Relaxed structures: P4/nmm SnO(001) on Cmce P(010)

6 cells of SnO(001) on 6 of P(010), with [110] along [10-1]; the film is strained by +4.1% and −1.8% in the plane and −0.1% along its normal. The learned potential PET-MAD placed the film on the substrate, for up to three pairs of terminations. DFT then relaxed up to 6 Å on each side of the interface, with the rest of the substrate held and the rest of the film rigid, and the same atoms of each slab alone.

The strained slab of P4/nmm SnO(001) alone (60 O and 60 Sn atoms), relaxed in r2SCAN+rVV10:
120
Lattice="3.2871 4.4837 0 -13.1486 8.9673 0 0 0 35.84" pbc="T T F"
Sn -0.218 1.786 7.167
Sn -4.601 4.775 7.167
Sn -0.766 5.522 7.167
Sn -8.984 7.764 7.167
Sn -5.148 8.511 7.167
Sn -9.532 11.5 7.167
O -0.492 3.655 8.341
O -2.684 5.148 8.28
O 1.151 5.896 8.281
O -4.875 6.643 8.341
O -1.04 7.391 8.341
O -7.066 8.138 8.281
O -3.231 8.885 8.281
O -9.258 9.632 8.341
O -5.423 10.379 8.342
O -11.45 11.127 8.281
O -7.615 11.874 8.281
O -9.806 13.369 8.341
Sn -2.409 3.28 9.451
Sn 1.425 4.028 9.451
Sn -6.792 6.269 9.451
Sn -2.958 7.017 9.451
Sn -11.175 9.259 9.451
Sn -7.341 10.006 9.452
Sn -0.219 1.785 12.016
Sn -4.602 4.774 12.016
Sn -0.767 5.521 12.016
Sn -8.985 7.763 12.016
Sn -5.15 8.51 12.016
Sn -9.533 11.499 12.016
O -2.685 5.149 13.128
O 1.15 5.896 13.128
O -7.068 8.138 13.128
O -3.233 8.885 13.128
O -11.451 11.127 13.128
O -7.616 11.874 13.128
O -0.494 3.652 13.184
O -4.877 6.641 13.184
O -1.042 7.388 13.184
O -9.26 9.63 13.184
O -5.425 10.377 13.184
O -9.807 13.366 13.184
Sn -2.41 3.28 14.294
Sn 1.424 4.027 14.294
Sn -6.793 6.269 14.294
Sn -2.958 7.016 14.294
Sn -11.176 9.258 14.294
Sn -7.341 10.005 14.294
Sn -0.219 1.785 16.784
Sn -4.602 4.774 16.784
Sn -0.767 5.521 16.784
Sn -8.985 7.763 16.784
Sn -5.15 8.51 16.784
Sn -9.533 11.499 16.784
O -2.685 5.149 17.896
O 1.15 5.896 17.896
O -7.068 8.138 17.896
O -3.233 8.885 17.896
O -11.451 11.127 17.896
O -7.616 11.874 17.896
O -0.494 3.652 17.951
O -4.877 6.641 17.951
O -1.042 7.388 17.951
O -9.26 9.63 17.951
O -5.425 10.377 17.951
O -9.807 13.366 17.951
Sn -2.41 3.28 19.062
Sn 1.424 4.027 19.062
Sn -6.793 6.269 19.062
Sn -2.958 7.016 19.062
Sn -11.176 9.258 19.062
Sn -7.341 10.005 19.062
Sn -0.219 1.785 21.552
Sn -4.602 4.774 21.552
Sn -0.767 5.521 21.552
Sn -8.985 7.763 21.552
Sn -5.15 8.51 21.552
Sn -9.533 11.499 21.552
O -0.494 3.652 22.719
O -2.685 5.149 22.664
O 1.15 5.896 22.664
O -4.877 6.641 22.719
O -1.042 7.388 22.719
O -7.068 8.138 22.664
O -3.233 8.885 22.664
O -9.26 9.63 22.719
O -5.425 10.377 22.719
O -11.451 11.127 22.664
O -7.616 11.874 22.664
O -9.807 13.366 22.719
Sn -2.41 3.28 23.83
Sn 1.424 4.027 23.83
Sn -6.793 6.269 23.83
Sn -2.958 7.016 23.83
Sn -11.176 9.258 23.83
Sn -7.341 10.005 23.83
Sn -0.22 1.789 26.46
Sn -4.603 4.778 26.46
Sn -0.768 5.526 26.46
Sn -8.986 7.768 26.46
Sn -5.151 8.515 26.46
Sn -9.534 11.504 26.46
O -0.497 3.658 27.631
O -2.688 5.152 27.568
O 1.147 5.9 27.568
O -4.88 6.647 27.631
O -1.044 7.394 27.631
O -7.071 8.142 27.568
O -3.236 8.889 27.568
O -9.262 9.636 27.631
O -5.427 10.383 27.631
O -11.454 11.131 27.568
O -7.619 11.878 27.568
O -9.81 13.372 27.631
Sn -2.411 3.284 28.746
Sn 1.424 4.031 28.746
Sn -6.794 6.273 28.746
Sn -2.959 7.02 28.746
Sn -11.177 9.262 28.746
Sn -7.342 10.009 28.746
